Relaxed point defects in Be4MoN4 (P63mc)

Each is one defect in a periodic cell, named by the atoms that it adds and removes. Nearby atoms may have rearranged, and its site needn't be the most stable one. Unless it was free, the lattice is the bulk crystal's, which may come from another functional.

N in place of one Be atom (Be71Mo18N73, charge +1), loosely relaxed in r2SCAN:
162
Lattice="8.5203 0 0 4.2602 7.3788 0 0 0 19.7518" pbc="T T T"
N 8.517 6.556 0.001
Mo 1.417 0.814 1.211
Mo 4.254 0.816 1.235
Mo 7.094 0.817 1.21
Mo 2.837 3.28 1.233
Mo 5.674 3.278 1.229
Mo 8.514 3.281 1.212
Mo 4.254 5.734 1.229
Mo 7.097 5.738 1.235
Mo 9.935 5.736 1.234
N 2.823 1.632 2.641
N 5.676 1.633 2.639
N 8.51 1.631 2.581
N 4.249 4.09 2.642
N 7.091 4.086 2.64
N 9.927 4.085 2.642
N 5.666 6.554 2.64
N 8.51 6.55 2.648
N 11.354 6.555 2.639
Be 8.521 0.02 3.314
Be 7.117 2.453 3.318
Be 9.926 2.453 3.322
Be 2.842 0.007 3.406
Be 5.689 0.008 3.407
Be 4.264 2.452 3.406
Be 5.693 4.928 3.402
Be 8.524 4.921 3.407
Be 11.354 4.929 3.405
N 8.521 0.183 5.003
N 7.259 2.371 5.006
N 9.778 2.367 5.014
N 5.679 4.92 5.049
N 2.843 -0.001 5.056
N 5.68 0.001 5.056
N 4.258 2.459 5.051
N 8.52 4.925 5.057
N 11.358 4.919 5.051
N 8.52 1.64 5.179
Be 4.261 4.102 5.162
Be 7.143 4.106 5.244
Be 9.903 4.102 5.249
Be 5.705 6.597 5.238
Be 8.526 6.565 5.175
Be 2.822 1.61 5.251
Be 5.703 1.611 5.255
Be 11.345 6.597 5.25
Be 4.261 2.477 6.745
Be 2.853 4.915 6.745
Be 5.669 4.915 6.747
Be 8.525 0.075 6.83
Be 7.168 2.428 6.828
Be 9.884 2.43 6.837
Be 8.521 4.933 6.763
Be 7.109 7.375 6.761
Be 9.935 7.377 6.761
N 2.836 1.651 7.387
N 5.7 1.651 7.383
N 4.266 4.107 7.426
N 7.11 4.097 7.392
N 9.945 4.097 7.389
N 5.679 6.575 7.394
N 8.527 6.567 7.433
N 11.377 6.576 7.385
N 8.529 1.649 7.63
Be 1.411 0.83 8.316
Be 4.261 0.816 8.264
Be 7.119 0.834 8.312
Be 2.855 3.292 8.261
Be 5.677 3.289 8.259
Be 8.521 3.272 8.316
Be 4.264 5.734 8.26
Be 7.107 5.748 8.266
Be 9.937 5.746 8.265
N 1.428 0.819 9.919
N 4.261 0.828 9.886
N 7.091 0.818 9.916
N 2.836 3.281 9.886
N 5.683 3.282 9.884
N 8.521 3.294 9.919
N 4.261 5.747 9.885
N 7.096 5.74 9.888
N 9.942 5.742 9.887
Mo 2.845 1.643 11.131
Mo 5.682 1.646 11.132
Mo 8.518 1.643 11.148
Mo 4.26 4.104 11.125
Mo 7.1 4.103 11.134
Mo 9.946 4.107 11.133
Mo 5.683 6.562 11.135
Mo 8.519 6.564 11.127
Mo 11.36 6.559 11.132
N 1.427 0.828 12.535
N 4.266 0.829 12.527
N 7.102 0.827 12.535
N 2.848 3.289 12.526
N 5.682 3.289 12.527
N 8.526 3.291 12.535
N 4.265 5.745 12.527
N 7.106 5.748 12.527
N 9.945 5.748 12.527
Be 4.25 2.458 13.309
Be 7.088 2.456 13.313
Be 9.931 2.456 13.313
Be 5.666 4.912 13.31
Be 8.51 4.915 13.31
Be 11.353 4.913 13.309
Be 7.091 7.374 13.31
Be 9.929 7.374 13.31
Be 12.77 7.372 13.313
N 4.254 2.458 14.933
N 7.094 2.459 14.934
N 9.935 2.459 14.934
N 5.675 4.918 14.933
N 8.515 4.919 14.933
N 11.355 4.918 14.932
N 7.095 7.377 14.933
N 9.934 7.377 14.933
N 12.775 7.377 14.934
Be 1.412 0.815 15.075
Be 4.251 0.816 15.073
Be 7.091 0.815 15.075
Be 2.832 3.276 15.075
Be 5.671 3.275 15.077
Be 8.512 3.276 15.075
Be 4.251 5.735 15.076
Be 7.091 5.735 15.073
Be 9.932 5.735 15.072
Be 4.253 2.458 16.614
Be 7.093 2.458 16.614
Be 9.935 2.458 16.614
Be 5.674 4.917 16.614
Be 8.514 4.918 16.614
Be 11.354 4.917 16.614
Be 7.095 7.376 16.614
Be 9.933 7.376 16.614
Be 12.774 7.375 16.614
N 1.411 0.814 17.292
N 4.25 0.814 17.295
N 7.089 0.814 17.292
N 2.831 3.274 17.295
N 5.669 3.274 17.294
N 8.51 3.275 17.292
N 4.25 5.733 17.294
N 7.091 5.734 17.295
N 9.93 5.734 17.295
Be 2.834 1.635 18.108
Be 5.67 1.635 18.107
Be 8.513 1.635 18.098
Be 4.252 4.095 18.109
Be 7.091 4.097 18.107
Be 9.933 4.097 18.108
Be 5.673 6.553 18.107
Be 8.513 6.555 18.112
Be 11.351 6.553 18.107
N 2.841 1.638 19.747
N 5.67 1.636 19.746
N 8.517 1.637 19.731
N 4.255 4.095 19.75
N 7.092 4.102 19.745
N 9.939 4.1 19.747
N 5.679 6.55 19.745
N 11.353 6.552 19.745

N in place of one Be atom (Be71Mo18N73, charge -1), loosely relaxed in r2SCAN:
162
Lattice="8.5203 0 0 4.2602 7.3788 0 0 0 19.7518" pbc="T T T"
N 4.194 4.07 -0.001
N 8.448 6.538 0.011
N 11.268 6.51 0.019
N 5.53 1.6 0.102
Mo 1.309 0.794 1.159
Mo 2.745 3.247 1.216
Mo 8.417 3.242 1.184
Mo 4.17 5.709 1.238
Mo 7.02 5.712 1.225
Mo 9.854 5.691 1.236
Mo 4.143 0.795 1.262
Mo 6.967 0.766 1.309
Mo 5.584 3.259 1.267
N 2.717 1.606 2.619
N 8.426 1.602 2.608
N 4.168 4.067 2.641
N 7.017 4.066 2.635
N 9.848 4.051 2.62
N 5.592 6.531 2.623
N 8.421 6.513 2.646
N 5.561 1.609 2.69
N 11.264 6.493 2.66
Be 9.867 2.434 3.393
Be 4.191 2.452 3.421
Be 7.046 2.454 3.411
Be 5.621 4.911 3.414
Be 8.456 4.89 3.406
Be 11.301 4.893 3.414
Be 9.859 7.345 3.425
Be 7.011 7.362 3.409
Be 12.74 7.361 3.405
N 7.053 2.444 5.043
N 9.89 2.444 5.039
N 5.634 4.905 5.046
N 8.474 4.902 5.044
N 11.312 4.901 5.048
N 7.051 7.365 5.045
N 12.733 7.364 5.04
Be 5.634 1.627 5.147
N 4.208 2.446 5.051
N 9.891 7.36 5.051
Be 2.792 1.629 5.192
Be 8.477 1.627 5.193
Be 4.216 4.088 5.2
Be 7.058 4.087 5.197
Be 9.897 4.084 5.187
Be 5.637 6.548 5.21
Be 8.473 6.544 5.188
Be 11.317 6.545 5.167
Be 4.23 2.444 6.738
Be 7.06 2.444 6.736
Be 9.905 2.45 6.734
Be 5.647 4.906 6.741
Be 8.49 4.908 6.737
Be 11.324 4.911 6.737
Be 7.07 7.371 6.738
Be 9.909 7.372 6.737
Be 12.739 7.369 6.737
N 2.815 1.635 7.408
N 5.656 1.635 7.422
N 8.495 1.634 7.406
N 4.236 4.095 7.408
N 7.076 4.094 7.406
N 9.916 4.094 7.41
N 5.655 6.555 7.402
N 8.496 6.554 7.411
N 11.337 6.555 7.416
Be 1.407 0.819 8.247
Be 2.827 3.276 8.247
Be 8.507 3.276 8.247
Be 4.244 5.737 8.249
Be 7.091 5.737 8.247
Be 9.929 5.739 8.25
Be 4.252 0.818 8.252
Be 7.085 0.817 8.255
Be 5.668 3.272 8.252
N 1.454 0.832 9.875
N 4.296 0.832 9.88
N 7.134 0.831 9.883
N 2.874 3.29 9.875
N 5.715 3.29 9.879
N 8.556 3.288 9.875
N 4.294 5.748 9.877
N 7.134 5.751 9.874
N 9.977 5.752 9.877
Mo 2.882 1.655 11.119
Mo 5.722 1.654 11.125
Mo 8.56 1.652 11.121
Mo 4.298 4.11 11.118
Mo 7.144 4.113 11.115
Mo 9.982 4.114 11.118
Mo 5.718 6.573 11.113
Mo 8.562 6.571 11.117
Mo 11.404 6.572 11.123
N 1.469 0.838 12.506
N 4.316 0.842 12.514
N 7.156 0.842 12.531
N 2.893 3.298 12.514
N 5.735 3.297 12.519
N 8.57 3.299 12.508
N 4.314 5.753 12.517
N 7.143 5.756 12.502
N 10 5.765 12.511
Be 2.886 0.028 13.29
Be 5.735 0.026 13.318
Be 1.456 2.464 13.34
Be 4.315 2.48 13.334
Be 2.895 4.911 13.319
Be 5.708 4.898 13.321
Be 8.584 4.933 13.282
Be 4.344 7.376 13.325
Be 7.175 2.505 13.351
N 0.081 0.009 14.944
N 2.929 0.01 14.888
N 1.491 2.475 14.94
N 2.908 4.932 14.936
N 5.753 4.923 14.939
N 8.601 5.002 14.871
N 5.783 0.048 14.956
Be 7.202 0.85 15.011
N 4.337 2.471 14.951
N 7.207 2.479 14.978
Be 7.16 5.758 14.983
Be 4.336 0.831 15.092
Be 4.327 5.749 15.135
Be 10.026 5.788 15.062
Be 1.513 0.832 15.186
Be 2.899 3.274 15.157
Be 5.772 3.266 15.208
Be 8.618 3.362 15.216
Be 4.338 2.426 16.647
Be 2.891 4.929 16.61
Be 5.764 4.938 16.634
Be 8.599 5.042 16.553
Be 7.19 7.364 16.574
Be 0.135 0.051 16.671
Be 5.729 0.065 16.7
Be 1.418 2.439 16.672
Be 7.373 2.472 16.739
N 8.64 3.501 17.092
N 1.574 0.769 17.171
N 4.309 0.812 17.282
N 2.898 3.284 17.284
N 5.737 3.297 17.267
N 4.33 5.706 17.29
N 7.164 5.762 17.305
N 10.012 5.783 17.296
N 7.268 0.667 17.387
Be 9.93 4.112 18.047
Be 2.849 1.598 18.06
Be 4.279 4.111 18.093
Be 7.229 4.135 18.061
Be 11.402 6.488 18.124
Be 5.752 6.597 18.076
Be 8.547 6.601 18.117
Be 5.877 1.95 18.321
N 7.531 1.729 18.418
N 8.193 1.558 19.613
N 2.763 1.606 19.727
N 7.024 4.075 19.731
N 9.859 4.067 19.72
N 5.608 6.529 19.73

N in place of one Be atom (Be71Mo18N73, charge -3), loosely relaxed in r2SCAN:
162
Lattice="8.5203 0 0 4.2602 7.3788 0 0 0 19.7518" pbc="T T T"
Mo 1.401 0.807 1.224
Mo 4.237 0.803 1.246
Mo 7.075 0.803 1.221
Mo 2.816 3.26 1.238
Mo 5.657 3.265 1.237
Mo 8.497 3.269 1.219
Mo 4.237 5.723 1.221
Mo 7.08 5.721 1.224
Mo 9.912 5.726 1.221
N 2.801 1.609 2.633
N 5.662 1.614 2.628
N 8.492 1.643 2.585
N 4.219 4.079 2.612
N 7.083 4.073 2.611
N 9.907 4.082 2.626
N 5.671 6.532 2.587
N 8.485 6.537 2.63
N 11.31 6.528 2.586
Be 12.768 7.369 3.347
Be 4.253 2.415 3.428
Be 5.668 4.918 3.413
Be 8.509 4.928 3.439
Be 11.325 4.955 3.449
Be 7.116 2.409 3.478
Be 9.896 2.435 3.461
Be 7.022 7.338 3.516
Be 9.962 7.373 3.477
N 8.466 0.002 4.866
N 4.228 2.425 5.025
N 5.646 4.82 4.973
N 7.102 2.433 5.084
N 9.909 2.444 5.067
Be 4.22 4.065 5.114
N 8.491 4.916 5.053
N 11.333 4.914 5.056
N 7.044 7.353 5.128
N 9.925 7.366 5.076
Be 2.806 1.624 5.24
Be 7.078 4.074 5.188
Be 9.914 4.09 5.246
Be 8.51 1.516 5.345
Be 5.672 1.631 5.311
Be 8.496 6.567 5.271
Be 11.425 6.606 5.333
Be 5.477 6.537 5.427
Be 4.227 2.494 6.725
Be 5.604 4.769 6.678
Be 8.482 4.923 6.749
Be 11.313 4.911 6.743
Be 2.945 0.11 6.819
Be 7.128 2.455 6.791
Be 9.912 2.467 6.757
Be 9.97 7.346 6.779
N 5.214 6.233 7.041
N 2.892 1.748 7.41
N 5.677 1.67 7.366
N 4.203 4.015 7.432
N 7.077 4.138 7.432
N 9.904 4.106 7.402
N 8.595 6.576 7.416
N 8.538 1.741 7.481
N 11.22 6.494 7.477
N 6.144 6.914 7.838
Be 7.335 0.681 8.131
Be 4.117 5.776 8.086
Be 4.343 0.884 8.226
Be 2.876 3.271 8.21
Be 5.667 3.297 8.224
Be 8.514 3.291 8.231
Be 9.924 5.76 8.223
Be 1.417 0.962 8.273
Be 7.219 5.834 8.287
N 4.273 5.769 9.841
N 4.271 0.84 9.88
N 7.131 0.831 9.855
N 1.423 0.896 9.933
N 2.842 3.299 9.885
N 5.698 3.296 9.881
N 8.527 3.309 9.898
N 7.14 5.747 9.928
N 9.933 5.749 9.896
Mo 2.849 1.666 11.131
Mo 5.696 1.651 11.104
Mo 8.529 1.665 11.137
Mo 4.272 4.128 11.101
Mo 7.119 4.125 11.135
Mo 9.947 4.12 11.132
Mo 5.687 6.589 11.119
Mo 8.53 6.576 11.134
Mo 11.376 6.582 11.102
N 4.284 0.848 12.536
N 7.113 0.838 12.534
N 2.865 3.309 12.54
N 5.693 3.301 12.534
N 4.278 5.766 12.524
N 9.965 5.763 12.547
N 1.437 0.845 12.558
N 8.534 3.303 12.558
N 7.113 5.768 12.557
Be 2.835 0.008 13.285
Be 5.684 0.011 13.275
Be 8.514 0.007 13.279
Be 4.268 2.473 13.273
Be 7.089 2.467 13.278
Be 9.934 2.471 13.283
Be 5.674 4.929 13.278
Be 8.518 4.93 13.284
Be 11.36 4.934 13.276
N 2.839 0.009 14.926
N 5.678 0.008 14.922
N 8.517 0.007 14.922
N 4.259 2.467 14.921
N 7.096 2.466 14.922
N 9.939 2.469 14.924
N 5.677 4.926 14.922
N 8.518 4.927 14.925
N 11.359 4.927 14.922
Be 1.414 0.825 15.035
Be 4.255 0.825 15.035
Be 2.836 3.284 15.031
Be 5.674 3.284 15.044
Be 8.514 3.284 15.038
Be 7.094 5.744 15.038
Be 9.935 5.744 15.039
Be 7.094 0.824 15.052
Be 4.254 5.743 15.058
Be 2.834 0.006 16.606
Be 5.67 0.004 16.605
Be 8.516 0.006 16.606
Be 4.252 2.462 16.605
Be 7.093 2.464 16.606
Be 9.936 2.463 16.606
Be 5.675 4.922 16.606
Be 8.513 4.923 16.606
Be 11.352 4.919 16.605
N 1.408 0.818 17.283
N 4.248 0.819 17.285
N 7.087 0.818 17.276
N 2.828 3.277 17.285
N 5.667 3.277 17.281
N 8.507 3.278 17.281
N 4.248 5.736 17.274
N 7.087 5.737 17.282
N 9.927 5.737 17.28
Be 2.828 1.637 18.124
Be 5.662 1.636 18.122
Be 8.508 1.637 18.115
Be 4.245 4.092 18.12
Be 7.085 4.095 18.118
Be 9.927 4.095 18.119
Be 5.668 6.556 18.115
Be 8.505 6.557 18.12
Be 11.345 6.555 18.111
N 2.822 1.624 19.744
N 5.65 1.625 19.743
N 8.496 1.626 19.73
N 4.234 4.079 19.739
N 7.072 4.082 19.734
N 9.921 4.084 19.736
N 5.658 6.544 19.731
N 11.334 6.542 19.728
N 8.494 6.551 19.738

N in place of one Be atom (Be71Mo18N73, charge -2, atomic moments summing to 0.8 μB), loosely relaxed in r2SCAN:
162
Lattice="8.5203 0 0 4.2602 7.3788 0 0 0 19.7518" pbc="T T T"
Mo 1.404 0.797 1.226
Mo 4.246 0.794 1.243
Mo 7.084 0.8 1.226
Mo 2.822 3.259 1.24
Mo 5.662 3.255 1.237
Mo 8.507 3.257 1.225
Mo 4.246 5.715 1.224
Mo 7.088 5.718 1.224
Mo 9.918 5.718 1.226
N 2.811 1.602 2.634
N 5.67 1.608 2.629
N 8.501 1.627 2.6
N 4.23 4.073 2.62
N 7.091 4.066 2.615
N 9.915 4.075 2.628
N 5.677 6.525 2.596
N 8.495 6.532 2.633
N 11.325 6.526 2.595
Be 4.264 2.409 3.419
Be 5.68 4.905 3.399
Be 8.52 4.915 3.422
Be 11.333 4.952 3.44
Be 4.266 7.357 3.384
Be 7.127 2.401 3.469
Be 9.902 2.425 3.454
Be 7.049 7.338 3.485
Be 9.976 7.369 3.465
N 4.248 7.349 4.927
N 4.239 2.421 5.022
N 5.661 4.822 4.976
N 8.505 4.906 5.041
N 7.115 2.422 5.081
N 9.919 2.434 5.065
Be 4.223 4.06 5.091
N 11.34 4.908 5.051
N 7.066 7.338 5.108
N 9.941 7.362 5.071
Be 2.815 1.619 5.207
Be 7.098 4.062 5.163
Be 9.925 4.079 5.214
Be 8.52 6.553 5.214
Be 5.683 1.626 5.293
Be 11.432 6.595 5.343
Be 8.525 1.508 5.36
Be 5.548 6.497 5.365
Be 5.608 4.74 6.647
Be 4.232 2.491 6.721
Be 8.498 4.918 6.733
Be 11.307 4.901 6.732
Be 3.004 0.11 6.775
Be 7.132 2.46 6.785
Be 9.922 2.47 6.753
Be 9.964 7.345 6.774
N 5.201 6.201 7.157
N 2.898 1.737 7.42
N 5.686 1.669 7.378
N 4.21 4.026 7.425
N 9.909 4.105 7.406
N 7.074 4.157 7.424
N 8.592 6.575 7.426
N 8.536 1.751 7.484
N 11.217 6.498 7.469
N 6.119 6.963 7.74
Be 7.295 0.712 8.139
Be 4.34 0.9 8.24
Be 2.875 3.273 8.214
Be 5.667 3.303 8.23
Be 8.519 3.3 8.235
Be 4.037 5.763 8.158
Be 9.921 5.76 8.225
Be 1.395 0.996 8.298
Be 7.239 5.836 8.257
N 7.117 0.838 9.86
N 1.411 0.901 9.937
N 4.263 0.85 9.886
N 2.833 3.306 9.884
N 5.682 3.305 9.881
N 8.516 3.319 9.898
N 4.25 5.773 9.856
N 7.121 5.764 9.903
N 9.926 5.757 9.894
Mo 2.84 1.677 11.135
Mo 5.688 1.663 11.111
Mo 8.512 1.673 11.141
Mo 4.256 4.129 11.108
Mo 7.096 4.131 11.128
Mo 9.938 4.128 11.13
Mo 5.68 6.593 11.112
Mo 8.519 6.583 11.132
Mo 11.361 6.589 11.112
N 7.099 0.848 12.53
N 1.424 0.852 12.544
N 4.272 0.855 12.53
N 2.85 3.316 12.535
N 5.681 3.31 12.526
N 8.519 3.316 12.542
N 4.266 5.773 12.516
N 7.1 5.775 12.535
N 9.947 5.772 12.535
Be 2.825 0.014 13.288
Be 5.674 0.018 13.285
Be 8.508 0.012 13.285
Be 4.257 2.479 13.283
Be 7.082 2.475 13.288
Be 9.927 2.477 13.29
Be 5.665 4.937 13.283
Be 8.508 4.935 13.291
Be 11.352 4.938 13.284
N 2.832 0.012 14.924
N 5.672 0.011 14.924
N 8.511 0.01 14.922
N 4.252 2.471 14.922
N 7.09 2.47 14.924
N 9.932 2.472 14.925
N 5.671 4.93 14.922
N 8.512 4.931 14.925
N 11.352 4.93 14.922
Be 1.408 0.828 15.049
Be 4.249 0.828 15.048
Be 2.829 3.288 15.049
Be 7.088 0.827 15.061
Be 5.668 3.288 15.059
Be 8.507 3.288 15.058
Be 4.248 5.747 15.067
Be 7.088 5.747 15.059
Be 9.929 5.747 15.056
Be 2.83 0.008 16.608
Be 5.667 0.006 16.608
Be 8.512 0.007 16.608
Be 4.248 2.463 16.608
Be 7.089 2.464 16.609
Be 9.933 2.464 16.609
Be 5.67 4.924 16.609
Be 8.511 4.925 16.61
Be 11.349 4.922 16.608
N 1.406 0.82 17.282
N 4.245 0.82 17.285
N 7.084 0.819 17.278
N 2.826 3.278 17.284
N 5.664 3.278 17.281
N 8.505 3.279 17.279
N 4.245 5.738 17.275
N 7.085 5.738 17.279
N 9.925 5.738 17.28
Be 2.828 1.636 18.125
Be 5.663 1.635 18.122
Be 8.508 1.636 18.115
Be 4.245 4.092 18.121
Be 7.085 4.094 18.118
Be 9.928 4.094 18.12
Be 5.667 6.556 18.115
Be 8.506 6.558 18.119
Be 11.345 6.555 18.114
N 2.829 1.62 19.749
N 5.66 1.619 19.745
N 8.505 1.62 19.734
N 4.242 4.074 19.743
N 7.082 4.076 19.739
N 9.928 4.078 19.74
N 5.666 6.538 19.734
N 8.504 6.544 19.74
N 11.342 6.538 19.735

N in place of one Mo atom (Be72Mo17N73, charge -1), loosely relaxed in r2SCAN:
162
Lattice="8.5203 0 0 4.2602 7.3788 0 0 0 19.7518" pbc="T T T"
N 2.839 1.641 0.018
N 5.679 1.641 0.018
N 8.52 1.639 0.025
N 4.259 4.098 0.02
N 7.097 4.097 0.016
N 9.941 4.096 0.018
N 5.678 6.558 0.018
N 8.519 6.559 0.011
N 11.362 6.558 0.019
Mo 1.42 0.82 1.256
Mo 4.261 0.821 1.254
Mo 7.099 0.823 1.257
Mo 2.841 3.28 1.257
Mo 5.681 3.28 1.257
Mo 8.517 3.28 1.255
Mo 4.26 5.739 1.257
Mo 7.099 5.739 1.252
Mo 9.939 5.74 1.252
N 2.833 1.633 2.663
N 5.672 1.633 2.664
N 8.512 1.634 2.663
N 4.252 4.092 2.663
N 7.093 4.093 2.662
N 9.932 4.093 2.661
N 5.673 6.552 2.661
N 8.512 6.552 2.66
N 11.351 6.552 2.661
Be 0.007 0.006 3.428
Be 2.845 0.005 3.428
Be 5.688 0.005 3.428
Be 1.424 2.466 3.43
Be 4.266 2.466 3.432
Be 7.11 2.466 3.431
Be 2.848 4.924 3.43
Be 5.686 4.924 3.43
Be 8.527 4.924 3.428
N 0.002 0 5.059
N 2.844 0.001 5.063
N 5.681 0.001 5.064
N 1.423 2.462 5.065
N 4.262 2.458 5.071
N 7.101 2.462 5.065
N 2.842 4.919 5.063
N 5.682 4.919 5.063
N 8.522 4.923 5.064
Be 2.845 1.642 5.195
Be 5.687 1.643 5.194
Be 8.526 1.644 5.214
Be 4.266 4.102 5.214
Be 7.106 4.106 5.203
Be 9.945 4.106 5.203
Be 5.688 6.561 5.205
Be 8.526 6.564 5.188
Be 11.363 6.561 5.203
Be 4.263 7.36 6.735
Be 5.676 0.001 6.758
Be 4.263 2.457 6.764
Be 7.103 2.472 6.754
Be 9.942 2.472 6.754
Be 2.84 4.921 6.755
Be 5.686 4.919 6.754
Be 8.523 4.926 6.76
Be 7.11 7.378 6.757
N 2.839 1.636 7.446
N 5.696 1.636 7.448
N 8.527 1.65 7.408
N 4.267 4.1 7.425
N 7.107 4.11 7.428
N 9.948 4.111 7.427
N 5.684 6.562 7.415
N 8.527 6.569 7.443
N 11.371 6.565 7.418
Be 1.388 0.814 8.218
Be 7.144 0.817 8.221
Be 4.264 0.83 8.285
Be 2.833 3.283 8.268
Be 5.696 3.283 8.27
Be 8.525 3.302 8.289
Be 4.265 5.729 8.268
Be 7.103 5.749 8.282
Be 9.947 5.752 8.278
N 1.221 0.802 9.858
N 4.261 0.846 9.927
N 7.313 0.816 9.863
N 2.813 3.26 9.885
N 5.711 3.263 9.888
N 8.53 3.43 9.909
N 4.263 5.717 9.893
N 7.085 5.791 9.91
N 9.958 5.803 9.902
N 8.527 0.982 10.544
Mo 2.8 1.658 11.133
Mo 5.719 1.661 11.135
Mo 4.258 4.084 11.106
Mo 7.146 4.117 11.115
Mo 9.901 4.121 11.114
Mo 8.523 6.595 11.142
Mo 5.661 6.568 11.161
Mo 11.384 6.573 11.162
N 4.266 0.852 12.493
N 2.854 3.283 12.495
N 5.682 3.288 12.492
N 4.27 5.73 12.506
N 7.106 5.764 12.518
N 9.946 5.767 12.529
N 1.513 0.769 12.632
N 7.02 0.775 12.636
N 8.525 3.382 12.579
Be 8.523 0.161 13.225
Be 7.212 2.41 13.199
Be 9.823 2.404 13.205
Be 2.823 0.008 13.327
Be 5.699 0.007 13.321
Be 4.253 2.437 13.285
Be 5.701 4.918 13.284
Be 8.519 4.906 13.319
Be 11.328 4.915 13.283
N 8.521 0.011 14.901
Be 1.429 0.816 14.919
Be 7.087 0.817 14.911
N 4.26 2.461 14.918
N 7.107 2.462 14.895
N 9.934 2.461 14.898
N 5.681 4.921 14.915
N 11.36 4.921 14.916
N 5.671 -0.001 14.961
Be 2.825 3.271 14.992
Be 5.69 3.271 14.987
Be 8.517 3.288 14.952
N 8.52 4.931 14.955
Be 4.257 5.755 14.968
N 7.113 7.377 14.963
Be 4.259 0.815 15.115
Be 7.101 5.742 15.096
Be 9.933 5.743 15.088
Be 2.814 0.015 16.627
Be 5.708 0.014 16.625
Be 8.518 0.025 16.589
Be 7.117 2.445 16.59
Be 9.921 2.446 16.591
Be 4.26 2.481 16.612
Be 2.855 4.915 16.608
Be 5.662 4.914 16.608
Be 8.521 4.897 16.624
N 1.411 0.821 17.338
N 4.257 0.826 17.305
N 7.102 0.822 17.339
N 2.836 3.278 17.312
N 5.676 3.278 17.313
N 8.517 3.272 17.33
N 4.256 5.737 17.317
N 7.09 5.733 17.307
N 9.943 5.734 17.309
Be 2.828 1.649 18.118
Be 5.686 1.648 18.118
Be 8.517 1.637 18.127
Be 4.257 4.1 18.124
Be 7.091 4.087 18.114
Be 9.943 4.087 18.116
Be 5.662 6.56 18.118
Be 8.518 6.557 18.107
Be 11.371 6.56 18.119

N in place of one Mo atom (Be72Mo17N73, charge -3), loosely relaxed in r2SCAN:
162
Lattice="8.5203 0 0 4.2602 7.3788 0 0 0 19.7518" pbc="T T T"
N 2.837 1.639 0.027
N 5.681 1.639 0.027
N 8.519 1.639 0.035
N 4.258 4.098 0.028
N 7.096 4.094 0.026
N 9.942 4.094 0.027
N 5.678 6.556 0.026
N 8.519 6.558 0.019
N 11.361 6.556 0.027
Mo 1.417 0.818 1.266
Mo 4.26 0.821 1.261
Mo 7.102 0.817 1.267
Mo 2.842 3.278 1.266
Mo 5.677 3.278 1.266
Mo 8.52 3.28 1.266
Mo 4.26 5.74 1.266
Mo 7.101 5.736 1.261
Mo 9.938 5.737 1.261
N 2.833 1.631 2.672
N 5.671 1.631 2.672
N 8.512 1.632 2.672
N 4.252 4.092 2.674
N 7.092 4.092 2.672
N 9.933 4.092 2.672
N 5.674 6.55 2.672
N 11.351 6.55 2.672
N 8.512 6.551 2.667
Be 0.007 0.007 3.443
Be 2.851 0.003 3.445
Be 5.684 0.002 3.445
Be 1.426 2.463 3.444
Be 4.267 2.465 3.446
Be 7.109 2.464 3.444
Be 2.848 4.923 3.446
Be 5.687 4.923 3.446
Be 8.528 4.928 3.445
N 2.842 0.001 5.074
N 5.683 0.001 5.074
N 1.424 2.461 5.071
N 4.263 2.46 5.077
N 7.101 2.461 5.071
N 2.842 4.92 5.077
N 5.683 4.92 5.076
N 8.523 4.92 5.074
N 4.263 7.378 5.071
Be 2.846 1.643 5.239
Be 5.686 1.643 5.238
Be 7.107 4.104 5.239
Be 9.945 4.104 5.239
Be 5.687 6.563 5.238
Be 11.365 6.563 5.237
Be 8.526 1.644 5.257
Be 4.266 4.103 5.257
Be 8.526 6.563 5.268
Be 2.837 0.003 6.771
Be 5.689 0.004 6.772
Be 1.428 2.464 6.763
Be 4.263 2.46 6.774
Be 7.096 2.464 6.762
Be 2.842 4.92 6.774
Be 5.684 4.921 6.773
Be 8.522 4.914 6.771
Be 4.263 7.372 6.762
N 2.844 1.643 7.418
N 5.692 1.644 7.419
N 8.528 1.645 7.383
N 4.268 4.105 7.409
N 7.11 4.102 7.418
N 9.945 4.103 7.418
N 5.687 6.568 7.418
N 8.528 6.565 7.399
N 11.369 6.569 7.419
Be 1.402 0.831 8.284
Be 4.264 0.821 8.287
Be 7.126 0.834 8.284
Be 2.838 3.278 8.294
Be 5.688 3.279 8.295
Be 8.522 3.258 8.284
Be 4.264 5.746 8.293
Be 7.104 5.741 8.293
Be 9.943 5.741 8.288
N 4.262 0.815 9.88
N 1.227 0.925 9.903
N 7.303 0.937 9.903
N 8.516 3.056 9.902
N 2.832 3.276 9.89
N 5.688 3.28 9.891
N 4.264 5.745 9.889
N 7.107 5.743 9.89
N 9.939 5.742 9.882
N 8.52 1.636 10.371
Mo 2.819 1.654 11.149
Mo 5.7 1.658 11.144
Mo 4.256 4.099 11.111
Mo 7.099 4.071 11.146
Mo 9.942 4.075 11.15
Mo 5.656 6.568 11.146
Mo 8.526 6.562 11.122
Mo 11.388 6.566 11.146
N 4.268 0.812 12.545
N 2.86 3.293 12.523
N 5.675 3.298 12.518
N 4.272 5.727 12.518
N 7.119 5.75 12.533
N 9.936 5.75 12.543
N 1.496 0.775 12.653
N 7.031 0.78 12.659
N 8.522 3.365 12.651
Be 8.523 0.144 13.163
Be 7.227 2.388 13.165
Be 9.811 2.383 13.17
Be 2.839 -0.001 13.292
Be 5.684 0 13.289
Be 4.253 2.43 13.258
Be 5.707 4.931 13.259
Be 8.521 4.915 13.293
Be 11.332 4.925 13.259
Be 1.429 0.808 14.802
Be 7.087 0.81 14.789
Be 8.517 3.29 14.802
N 8.522 0.005 14.888
N 4.261 2.459 14.909
N 7.106 2.457 14.888
N 9.936 2.456 14.89
Be 2.822 3.267 14.913
Be 5.694 3.267 14.91
N 2.841 4.919 14.909
N 5.683 4.92 14.909
Be 4.258 5.755 14.908
Be 4.259 0.81 15.027
N 8.522 4.931 14.955
Be 7.104 5.74 15.041
Be 9.933 5.741 15.031
N 7.112 7.372 14.955
N 9.932 7.373 14.954
Be 2.811 0.018 16.61
Be 5.71 0.017 16.608
Be 8.517 0.032 16.565
Be 7.127 2.439 16.565
Be 9.911 2.441 16.566
Be 4.26 2.475 16.596
Be 2.855 4.91 16.597
Be 5.663 4.909 16.597
Be 8.522 4.883 16.61
N 4.257 0.826 17.33
N 2.838 3.277 17.332
N 5.676 3.277 17.332
N 4.257 5.734 17.333
N 7.09 5.731 17.327
N 9.945 5.731 17.33
N 1.411 0.82 17.359
N 7.103 0.82 17.359
N 8.518 3.269 17.359
Be 2.826 1.648 18.11
Be 5.686 1.647 18.11
Be 8.516 1.635 18.122
Be 4.256 4.095 18.116
Be 7.092 4.08 18.108
Be 9.942 4.08 18.109
Be 5.661 6.559 18.108
Be 8.517 6.555 18.097
Be 11.371 6.558 18.11
